Relaxed structures: F-43m SiC(110) on P42/mnm TiO2(100)

5 cells of SiC(110) on 5 of TiO2(100), with [1-1-2] along [01-1]; the film is strained by +4.2% and −2.7% in the plane and −0.9% along its normal. The learned potential PET-MAD placed the film on the substrate, for up to three pairs of terminations. DFT then relaxed up to 6 Å on each side of the interface, with the rest of the substrate held and the rest of the film rigid, and the same atoms of each slab alone.

The interface (60 C, 80 O, 60 Si and 40 Ti atoms), relaxed in r2SCAN+rVV10:
240
Lattice="2.9574 4.5875 0 -11.8296 4.5875 0 0 0 50.4" pbc="T T F"
O -2.959 1.715 7.205
O -0.002 1.715 7.205
O -8.874 6.302 7.205
O -5.917 6.302 7.205
O -2.959 6.302 7.205
Ti -4.44 2.211 8.18
Ti -1.482 2.211 8.18
Ti -10.354 6.798 8.18
Ti -7.397 6.798 8.18
Ti -4.44 6.798 8.18
O -5.912 3.413 8.962
O -2.955 3.413 8.962
O 0.003 3.413 8.962
O -8.87 8 8.962
O -5.912 8 8.962
O -1.478 1.005 9.549
O -10.35 5.592 9.549
O -7.393 5.592 9.549
O -4.435 5.592 9.549
O -1.478 5.592 9.549
Ti -8.882 4.555 10.422
Ti -5.924 4.555 10.422
Ti -2.967 4.555 10.422
Ti -0.01 4.555 10.422
Ti -8.882 9.142 10.422
O -7.394 3.74 11.317
O -4.437 3.74 11.317
O -1.479 3.74 11.317
O 1.478 3.74 11.317
O -7.394 8.327 11.317
O -2.957 1.45 11.831
O 0.001 1.45 11.831
O -8.872 6.037 11.831
O -5.914 6.037 11.831
O -2.957 6.037 11.831
Ti -4.436 2.294 12.736
Ti -1.479 2.294 12.736
Ti 1.479 2.294 12.736
Ti -7.394 6.881 12.736
Ti -4.436 6.881 12.736
O -5.915 3.192 13.634
O -2.957 3.192 13.634
O 0 3.192 13.634
O -8.872 7.779 13.634
O -5.915 7.779 13.634
O -1.479 0.898 14.131
O -10.351 5.485 14.131
O -7.394 5.485 14.131
O -4.436 5.485 14.131
O -1.479 5.485 14.131
Ti 0 0 15.029
Ti -8.872 4.588 15.029
Ti -5.915 4.588 15.029
Ti -2.957 4.588 15.029
Ti 0 4.587 15.029
O -7.394 3.689 15.927
O -4.436 3.689 15.927
O -1.479 3.689 15.927
O 1.479 3.689 15.927
O -7.394 8.277 15.927
O -2.957 1.396 16.425
O 0 1.396 16.425
O -8.872 5.983 16.425
O -5.915 5.983 16.425
O -2.957 5.983 16.425
Ti -4.436 2.294 17.323
Ti -1.479 2.294 17.323
Ti 1.479 2.294 17.323
Ti -7.394 6.881 17.323
Ti -4.436 6.881 17.323
O -5.915 3.192 18.221
O -2.957 3.192 18.221
O 0 3.192 18.221
O -8.872 7.779 18.221
O -5.915 7.779 18.221
O -1.479 0.898 18.719
O -10.351 5.485 18.719
O -7.394 5.485 18.719
O -4.436 5.485 18.719
O -1.479 5.485 18.719
Ti 0 0 19.617
Ti -8.872 4.588 19.617
Ti -5.915 4.588 19.617
Ti -2.957 4.588 19.617
Ti 0 4.587 19.617
O 1.481 3.639 20.538
O -7.357 3.672 20.528
O -1.476 3.672 20.529
O -7.428 8.261 20.531
O -4.428 3.713 20.561
O -5.932 5.992 21.014
O -2.961 1.371 21.113
O -0.029 1.353 21.059
O -8.862 5.887 21.097
O -2.921 5.959 21.127
Ti -1.473 2.254 21.804
Ti -4.513 2.417 21.909
Ti -10.27 6.852 21.896
Ti -4.538 6.887 21.858
Ti -7.431 6.993 21.962
O -5.948 7.866 22.725
O 0.032 3.24 22.773
O -2.894 3.337 22.83
O -8.916 7.634 22.898
O -5.904 3.116 23.038
O -4.567 5.52 23.286
O -7.216 5.495 23.439
O -1.309 5.722 23.406
O -1.397 1.131 23.532
O -10.533 5.385 23.455
Ti -2.894 4.816 23.845
Ti 0.108 4.603 23.89
Ti -8.764 4.734 24.085
Ti -5.858 4.539 24.356
Ti 0.006 0.455 24.726
O -7.957 3.382 25.127
O 1.4 3.963 25.233
O -1.32 4.066 25.197
O -3.915 4.471 25.307
O -9.001 5.903 25.433
C -6.155 5.447 26.442
Si -5.851 7.305 26.43
C 0.258 1.678 26.49
C -0.903 4.455 26.533
C -7.442 8.273 26.48
C -5.133 2.658 26.616
Si 0.681 3.46 26.641
Si -9.915 5.424 26.702
Si -3.672 1.71 26.787
Si -4.688 4.419 26.761
Si -7.259 4.981 27.95
Si -0.778 1.246 28.001
C -2.403 2.193 28.026
C -7.764 3.15 27.992
Si -8.431 7.739 27.986
Si -2.002 4.021 28.069
C 1.728 4.016 28.06
C -3.589 4.949 28.13
C -8.868 5.924 28.122
Si -3.215 6.78 28.05
C -6.26 5.43 29.543
Si -5.812 7.271 29.539
Si -3.478 1.746 29.596
C 0.241 1.741 29.552
C -5.104 2.664 29.592
Si 0.705 3.567 29.583
Si -4.648 4.496 29.623
C -0.93 4.495 29.557
Si -9.926 5.429 29.597
C -7.439 8.193 29.562
Si -0.778 1.286 31.087
C -2.416 2.21 31.088
C -7.747 3.133 31.085
Si -1.97 4.046 31.1
C 1.722 4.044 31.098
Si -7.288 4.969 31.079
C -3.6 4.963 31.116
C -8.921 5.89 31.116
Si -3.162 6.8 31.11
Si -8.462 7.718 31.087
Si -3.446 1.752 32.623
C 0.242 1.754 32.622
C -5.081 2.671 32.622
Si 0.694 3.587 32.623
Si -4.629 4.505 32.623
C -0.941 4.506 32.622
Si -9.953 5.422 32.623
C -6.264 5.424 32.622
Si -5.812 7.257 32.623
C -7.447 8.176 32.622
Si -0.785 1.294 34.148
C -2.42 2.212 34.147
C -7.743 3.13 34.147
Si -1.968 4.046 34.148
C 1.721 4.047 34.147
Si -7.291 4.963 34.148
C -3.603 4.965 34.147
C -8.926 5.882 34.147
Si -3.15 6.798 34.148
Si -8.474 7.716 34.148
Si -3.446 1.752 35.672
C 0.242 1.754 35.672
C -5.081 2.671 35.672
Si 0.694 3.587 35.672
Si -4.629 4.505 35.672
C -0.941 4.506 35.672
Si -9.953 5.422 35.672
C -6.264 5.424 35.672
Si -5.812 7.257 35.672
C -7.447 8.176 35.672
Si -0.785 1.294 37.197
C -2.42 2.212 37.197
C -7.743 3.13 37.197
Si -1.968 4.046 37.197
C 1.721 4.047 37.197
Si -7.291 4.963 37.197
C -3.603 4.965 37.197
C -8.926 5.882 37.197
Si -3.15 6.798 37.197
Si -8.474 7.716 37.197
Si -3.442 1.751 38.72
C 0.248 1.753 38.717
C -5.076 2.671 38.717
Si 0.698 3.586 38.72
Si -4.625 4.503 38.72
C -0.935 4.505 38.717
Si -9.948 5.421 38.72
C -6.259 5.423 38.717
Si -5.808 7.256 38.72
C -7.442 8.175 38.717
Si -0.787 1.291 40.218
C -2.423 2.21 40.245
C -7.747 3.127 40.245
Si -1.97 4.043 40.218
C 1.717 4.045 40.245
Si -7.293 4.961 40.218
C -3.606 4.963 40.245
C -8.93 5.88 40.245
Si -3.153 6.796 40.218
Si -8.476 7.713 40.218
Si -3.446 1.75 41.819
C 0.268 1.763 41.781
C -5.055 2.68 41.781
Si 0.694 3.585 41.819
Si -4.629 4.502 41.819
C -0.915 4.516 41.781
Si -9.953 5.42 41.819
C -6.238 5.433 41.781
Si -5.812 7.255 41.819
C -7.421 8.185 41.781
Si -0.99 1.198 43.009
Si -2.173 3.95 43.009
Si -7.497 4.868 43.009
Si -3.356 6.703 43.009
Si -8.679 7.62 43.009
C -2.38 2.228 43.251
C -7.703 3.145 43.251
C 1.76 4.063 43.251
C -3.563 4.98 43.251
C -8.886 5.898 43.251

The strained slab of F-43m SiC(110) alone (60 C and 60 Si atoms), relaxed in r2SCAN+rVV10:
120
Lattice="2.9574 4.5875 0 -11.8296 4.5875 0 0 0 30.24" pbc="T T F"
C 0.289 1.806 6.772
C -5.035 2.723 6.772
C -0.894 4.558 6.771
C -6.218 5.476 6.772
C -7.401 8.228 6.772
Si -3.627 1.7 6.994
Si 0.514 3.535 6.993
Si -4.81 4.452 6.994
Si -10.133 5.369 6.993
Si -5.992 7.205 6.993
Si -0.774 1.325 8.198
C -2.383 2.256 8.238
C -7.707 3.174 8.238
Si -1.957 4.078 8.198
C 1.757 4.091 8.238
Si -7.281 4.995 8.199
C -3.566 5.009 8.238
C -8.89 5.926 8.238
Si -3.14 6.83 8.198
Si -8.464 7.748 8.198
Si -3.451 1.776 9.796
C 0.238 1.778 9.782
C -5.085 2.695 9.782
Si 0.689 3.611 9.796
Si -4.634 4.529 9.796
C -0.945 4.531 9.782
Si -9.957 5.446 9.796
C -6.268 5.448 9.782
Si -5.817 7.281 9.796
C -7.451 8.2 9.782
Si -0.777 1.324 11.303
C -2.412 2.243 11.306
C -7.735 3.16 11.307
Si -1.959 4.076 11.303
C 1.728 4.077 11.306
Si -7.283 4.993 11.303
C -3.595 4.995 11.306
C -8.918 5.912 11.307
Si -3.142 6.828 11.303
Si -8.466 7.746 11.303
Si -3.442 1.782 12.833
C 0.246 1.783 12.833
C -5.077 2.7 12.833
Si 0.698 3.616 12.833
Si -4.625 4.534 12.833
C -0.937 4.535 12.833
Si -9.948 5.452 12.833
C -6.26 5.453 12.833
Si -5.808 7.286 12.833
C -7.443 8.205 12.833
Si -0.781 1.323 14.358
C -2.415 2.241 14.358
C -7.739 3.159 14.358
Si -1.963 4.075 14.358
C 1.725 4.077 14.358
Si -7.287 4.993 14.358
C -3.598 4.994 14.358
C -8.922 5.911 14.358
Si -3.146 6.828 14.358
Si -8.47 7.745 14.358
Si -3.442 1.782 15.883
C 0.246 1.783 15.882
C -5.077 2.7 15.882
Si 0.698 3.616 15.883
Si -4.625 4.534 15.883
C -0.937 4.535 15.882
Si -9.948 5.452 15.883
C -6.26 5.453 15.882
Si -5.808 7.286 15.883
C -7.443 8.205 15.882
Si -0.781 1.323 17.407
C -2.415 2.241 17.407
C -7.739 3.159 17.407
Si -1.963 4.075 17.407
C 1.725 4.077 17.407
Si -7.287 4.993 17.407
C -3.598 4.994 17.407
C -8.922 5.911 17.407
Si -3.146 6.828 17.407
Si -8.47 7.745 17.407
Si -3.438 1.78 18.931
C 0.252 1.782 18.927
C -5.072 2.7 18.927
Si 0.702 3.615 18.931
Si -4.621 4.533 18.931
C -0.931 4.535 18.927
Si -9.944 5.45 18.931
C -6.255 5.452 18.927
Si -5.804 7.285 18.931
C -7.438 8.205 18.927
Si -0.783 1.32 20.428
Si -1.966 4.072 20.428
Si -7.289 4.99 20.428
Si -3.149 6.825 20.428
Si -8.472 7.742 20.428
C -2.419 2.239 20.455
C -7.742 3.157 20.455
C 1.721 4.074 20.455
C -3.602 4.992 20.455
C -8.925 5.909 20.455
Si -3.442 1.779 22.03
C 0.272 1.792 21.991
C -5.051 2.71 21.991
Si 0.698 3.614 22.03
Si -4.625 4.532 22.03
C -0.911 4.545 21.991
Si -9.948 5.449 22.03
C -6.234 5.462 21.991
Si -5.808 7.284 22.03
C -7.417 8.215 21.991
Si -0.986 1.227 23.22
Si -2.169 3.979 23.22
Si -7.492 4.897 23.22
Si -3.352 6.732 23.22
Si -8.675 7.649 23.22
C -2.376 2.257 23.462
C -7.699 3.174 23.462
C 1.764 4.092 23.462
C -3.559 5.009 23.462
C -8.882 5.927 23.462
